Relaxed point defects in NiP2 (C2/c)

Each is one defect in a periodic cell, named by the atoms that it adds and removes. Nearby atoms may have rearranged, and its site needn't be the most stable one. Unless it was free, the lattice is the bulk crystal's, which may come from another functional.

One interstitial He atom (HeNi4P8), relaxed in r2SCAN with the lattice free:
13
Lattice="-0.0019 -5.5499 -0.0012 -0.5879 2.775 -4.9419 6.785 11.1001 0.2243" pbc="T T T"
Ni 1.093 4.142 -4.872
Ni 4.587 6.877 -4.663
P 1.015 0.633 -4.052
P 4.48 8.954 -3.864
P -0.224 -2.142 -3.262
P 3.098 6.179 -3.223
Ni 2.989 4.102 -2.426
Ni 6.482 6.917 -2.218
P 3.012 2.117 -1.515
P 6.459 10.426 -1.355
He 4.08 5.491 -1.071
P 1.704 -0.674 -0.792
P 5.151 7.667 -0.631
